Relaxed surfaces of CuBiO2 (R-3m)

Miller indices refer to the conventional cell with roughly a = 3.8 Å, c = 17.0 Å. A slab's termination, or an adsorbate's site, needn't be the most stable one. Unless it was free, the lattice is the bulk crystal's, which may come from another functional.

A (01-12) slab (5 Bi, 5 Cu and 10 O atoms), relaxed in r2SCAN+U with the first 6 atoms held:
20
Lattice="3.7017 0 0 0 6.1843 0 0 0 27.7511" pbc="T T F"
O 1.851 4.569 11.496
O 0 0.045 13.246
Cu 0 1.753 13.876
Bi 1.851 4.845 13.876
O 0 3.461 14.505
O 1.851 5.121 16.255
O 0 1.959 7.744
Bi 1.851 0.71 7.863
Cu 0 3.664 8.369
O 0 5.452 8.71
O 1.851 1.168 9.953
Cu 1.851 2.939 10.584
Bi 0 5.991 10.865
Bi 0 3.7 16.886
Cu 1.851 0.567 17.167
O 1.851 2.338 17.798
O 0 4.238 19.041
Cu 0 6.027 19.382
Bi 1.851 2.796 19.888
O 0 1.547 20.007
